Relaxed surfaces of Ga6As3Ge2Bi (Cm)

Miller indices refer to the conventional cell with roughly a = 21.4 Å, b = 4.0 Å, c = 6.7 Å, beta = 90.2°. A slab's termination, or an adsorbate's site, needn't be the most stable one. Unless it was free, the lattice is the bulk crystal's, which may come from another functional.

A (310) slab (9 As, 3 Bi, 18 Ga and 6 Ge atoms), relaxed in r2SCAN with the first 12 atoms held:
36
Lattice="6.8416 0 0 0.0326 12.3014 0 0 0 22.651" pbc="T T F"
Ga 3.425 2.243 10.716
Ge 5.879 2.169 10.676
Ga 3.179 6.38 10.736
Ga 3.412 10.497 10.745
Bi 5.902 6.437 10.767
As 5.932 10.507 10.75
Ga 0.104 4.071 11.712
Ga 0.025 0.207 11.841
Ge 2.484 0.209 11.842
As 2.526 4.289 11.831
As 2.549 8.478 11.879
Ga 0.094 8.655 11.975
Bi 6.089 8.424 6.605
As 6.006 0.003 6.993
Ga 3.671 8.337 7.717
Ga 3.765 0.077 7.808
Ga 3.549 4.099 8.089
Ge 5.976 4.082 8.063
Ga 0.023 6.373 8.185
Ga 0.011 1.79 8.392
Ge 2.415 1.993 8.425
As 2.478 6.297 8.351
As 2.514 10.365 8.397
Ga 6.788 10.422 8.411
Ge 5.847 0.619 14.075
Ga 3.446 0.839 14.196
Ga 3.106 4.619 14.228
Ga 3.438 8.59 14.161
Bi 5.882 4.562 14.281
As 5.946 8.7 14.265
Ga 0.2 10.855 14.499
Ge 2.608 10.908 14.552
Ga 0.438 2.368 14.891
Ga 0.434 6.759 14.859
As 2.693 6.696 15.542
As 2.661 2.64 15.626

A (110) slab (9 As, 3 Bi, 18 Ga and 6 Ge atoms), relaxed in r2SCAN with the first 12 atoms held:
36
Lattice="6.8416 0 0 0.0326 10.9786 0 0 0 25.1685" pbc="T T F"
Ga 3.179 7.149 11.091
Bi 5.902 7.213 11.102
As 2.549 9.5 11.518
Ga 0.094 9.697 11.554
Ge 5.879 3.131 12.355
Ga 3.425 3.214 12.37
Ga 0.104 5.262 12.742
As 2.526 5.507 12.787
Ga 3.412 10.36 13.668
As 5.932 10.371 13.67
Ga 0.025 1.634 14.077
Ge 2.484 1.637 14.078
Bi 6.019 7.801 6.497
As 2.588 10.281 7.484
Ga 3.602 8.114 7.646
Ga 0.288 9.778 7.983
Ga 6.859 6.348 8.649
As 2.47 6.321 8.869
Ge 5.941 4.136 9.081
Ga 3.512 4.11 9.192
As 5.907 0.038 9.718
Ga 3.419 10.974 9.715
Ga 0.075 2.225 10.259
Ge 2.486 2.214 10.269
Ga 3.203 6.383 14.978
Bi 5.933 6.502 14.997
As 2.537 8.714 15.325
Ga 0.07 8.989 15.476
Ge 5.85 2.711 16.089
Ga 3.483 3.075 16.184
Ga 0.422 4.635 16.365
Ge 2.417 1.063 16.869
Ga 3.843 10.051 16.864
As 2.635 5.166 17.005
Ga 0.02 0.768 17.102
As 6.039 9.591 17.71

A (010) slab (18 As, 6 Bi, 36 Ga and 12 Ge atoms), relaxed in r2SCAN with the first 24 atoms held:
72
Lattice="6.8416 0 0 0.0652 21.6038 0 0 0 24.2699" pbc="T T F"
Ga 0.061 0.123 11.154
Ge 5.879 4.608 11.154
Ga 3.425 4.692 11.154
Ga 0.104 6.774 11.154
As 2.526 7.023 11.154
Ga 3.412 11.954 11.154
As 5.932 11.966 11.154
Ga 0.058 14.244 11.154
Ge 2.517 14.247 11.154
Ga 3.212 19.137 11.154
Bi 5.935 19.202 11.154
As 2.582 21.526 11.154
Ga 3.379 1.153 13.116
As 5.899 1.164 13.116
Ga 0.025 3.442 13.116
Ge 2.484 3.445 13.116
Ga 3.179 8.335 13.116
Bi 5.902 8.4 13.116
As 2.549 10.724 13.116
Ga 0.094 10.925 13.116
Ge 5.912 15.41 13.116
Ga 3.458 15.494 13.116
Ga 0.137 17.576 13.116
As 2.559 17.824 13.116
Bi 6.06 18.923 6.498
As 2.7 7.087 6.949
As 2.576 0.028 6.983
As 6.038 11.924 7.031
Ga 3.649 19.528 7.54
Ga 0.364 21.112 7.553
Ga 0.489 6.759 7.688
Ga 3.836 12.205 7.939
Ga 3.438 5.046 7.989
Ga 6.862 13.975 7.98
Ge 2.43 14.155 8.238
Ge 5.824 5.031 8.487
Ga 6.891 17.922 8.923
Ga 3.404 0.986 9.11
As 5.903 0.962 9.073
Ga 3.204 8.213 9.112
Bi 5.923 8.496 9.105
Ga 0.12 11.02 9.136
As 2.499 18.045 9.104
As 2.556 10.589 9.208
Ge 2.534 3.254 9.306
Ga 0.164 3.088 9.378
Ge 5.959 15.731 9.383
Ga 3.582 15.892 9.351
Ge 5.926 4.929 14.887
Ga 3.55 5.09 14.918
Ga 0.197 13.89 14.892
Ge 2.567 14.056 14.964
Ga 0.087 0.219 15.134
As 2.589 21.391 15.062
As 2.467 7.243 15.165
Ga 3.436 11.788 15.16
As 5.935 11.764 15.197
Ga 3.237 19.015 15.158
Bi 5.956 19.298 15.165
Ga 6.858 7.12 15.347
Ge 5.856 15.833 15.782
Ge 2.398 3.353 16.032
Ga 3.804 1.403 16.331
Ga 6.829 3.173 16.289
Ga 3.47 15.848 16.281
Ga 0.521 17.56 16.582
Ga 3.616 8.727 16.73
Ga 0.331 10.31 16.717
As 6.005 1.123 17.239
As 2.608 10.83 17.287
As 2.733 17.889 17.321
Bi 6.027 8.122 17.772
